Relaxed surfaces of Hf3ZrC4 (Pm-3m)

Miller indices refer to the conventional cell with roughly a = 4.7 Å. A slab's termination, or an adsorbate's site, needn't be the most stable one. Unless it was free, the lattice is the bulk crystal's, which may come from another functional.

A (100) slab with O added as an adsorbate (C16Hf12OZr4), relaxed in RPBE with the first 16 atoms held:
33
Lattice="4.6917 4.6917 0 -4.6917 4.6917 0 0 0 22.0376" pbc="T T F"
C 0 0 6.219
C -2.346 2.346 6.248
C 2.346 2.346 6.248
C 0 4.692 6.219
Hf 0 2.346 6.337
Hf -2.346 4.692 6.337
Hf 2.346 4.692 6.337
Hf 0 7.038 6.337
Zr 0 0 8.596
Hf -2.346 2.346 8.596
C 0 2.346 8.596
Hf 2.346 2.346 8.596
C -2.346 4.692 8.596
Zr 0 4.692 8.596
C 2.346 4.692 8.596
C 0 7.038 8.596
Hf 0.02 2.33 10.928
C 2.347 2.353 10.932
Hf -2.353 4.699 10.92
C 0.001 4.692 10.95
Hf 2.345 4.691 10.911
C 4.684 4.689 10.938
C 2.347 7.034 10.942
Hf -0.015 7.052 10.894
Hf 2.28 7.046 13.143
Hf 2.354 2.356 13.208
C -2.303 4.632 13.216
Zr 4.683 4.69 13.249
Zr -0.013 4.754 13.19
C -0.054 2.368 13.319
C 2.351 4.681 13.272
C -0.027 7.05 13.275
O 0.606 1.824 14.456

A (100) slab with O added as an adsorbate (C16Hf12OZr4), relaxed in RPBE with the first 16 atoms held:
33
Lattice="4.6917 4.6917 0 -4.6917 4.6917 0 0 0 22.0376" pbc="T T F"
C 0 2.346 6.247
C -2.346 4.692 6.247
C 2.346 4.692 6.247
C 0 7.038 6.247
Zr 0 0 6.312
Zr 0 4.692 6.312
Hf -2.346 2.346 6.353
Hf 2.346 2.346 6.353
C 0 0 8.596
C -2.346 2.346 8.596
Hf 0 2.346 8.596
C 2.346 2.346 8.596
Hf -2.346 4.692 8.596
C 0 4.692 8.596
Hf 2.346 4.692 8.596
Hf 0 7.038 8.596
Zr -0.016 0.016 10.925
Hf -2.339 2.339 10.924
C 0.008 2.347 10.94
C -2.346 4.695 10.947
Zr 0.013 4.679 10.889
C 2.344 4.684 10.94
Hf -2.344 7.036 10.913
C -0.003 7.038 10.947
C -2.4 2.4 13.214
Hf 0.011 2.356 13.226
Hf -2.281 4.681 13.164
Hf 2.335 4.681 13.226
Hf 0.011 6.973 13.164
C 2.338 2.354 13.278
C 0.018 4.674 13.309
C -4.648 4.648 13.378
O -0.606 0.606 14.468

A (100) slab with O added as an adsorbate (C16Hf12OZr4), relaxed in RPBE with the first 16 atoms held:
33
Lattice="4.6917 4.6917 0 -4.6917 4.6917 0 0 0 22.0376" pbc="T T F"
C 0 0 6.219
C -2.346 2.346 6.248
C 2.346 2.346 6.248
C 0 4.692 6.219
Hf 0 2.346 6.337
Hf -2.346 4.692 6.337
Hf 2.346 4.692 6.337
Hf 0 7.038 6.337
Zr 0 0 8.596
Hf -2.346 2.346 8.596
C 0 2.346 8.596
Hf 2.346 2.346 8.596
C -2.346 4.692 8.596
Zr 0 4.692 8.596
C 2.346 4.692 8.596
C 0 7.038 8.596
Hf 0.005 2.34 10.914
C 2.346 2.349 10.929
Hf -2.346 4.712 10.946
C 0.007 4.689 10.95
Hf 2.346 4.675 10.897
C 4.684 4.689 10.95
Hf -0.005 7.032 10.914
C 2.346 7.035 10.943
Hf 2.346 6.961 13.135
Hf 2.346 2.355 13.205
C -2.346 4.631 13.217
Zr 0.029 4.687 13.224
Zr 4.662 4.687 13.224
C -0.025 2.359 13.259
C 2.346 4.655 13.258
C 0.025 7.051 13.259
O -2.346 5.254 14.473

A (100) slab with O added as an adsorbate (C16Hf12OZr4), relaxed in RPBE with the first 16 atoms held:
33
Lattice="4.6917 4.6917 0 -4.6917 4.6917 0 0 0 22.0376" pbc="T T F"
C 0 2.346 6.247
C -2.346 4.692 6.247
C 2.346 4.692 6.247
C 0 7.038 6.247
Zr 0 0 6.312
Zr 0 4.692 6.312
Hf -2.346 2.346 6.353
Hf 2.346 2.346 6.353
C 0 0 8.596
C -2.346 2.346 8.596
Hf 0 2.346 8.596
C 2.346 2.346 8.596
Hf -2.346 4.692 8.596
C 0 4.692 8.596
Hf 2.346 4.692 8.596
Hf 0 7.038 8.596
Zr 0 0 10.906
Hf -2.346 2.346 10.9
C -0.012 2.346 10.945
C -2.346 4.679 10.945
Zr 0 4.692 10.906
C 2.346 4.704 10.945
C 0.012 7.038 10.945
Hf 2.346 2.346 10.973
C 2.346 2.346 13.124
C -2.346 2.346 13.234
Hf -0.044 2.346 13.192
Hf -2.346 4.648 13.192
Hf 2.346 4.735 13.192
Hf 0.044 7.038 13.192
C 0 0 13.318
C 0 4.692 13.318
O 2.346 2.346 14.493
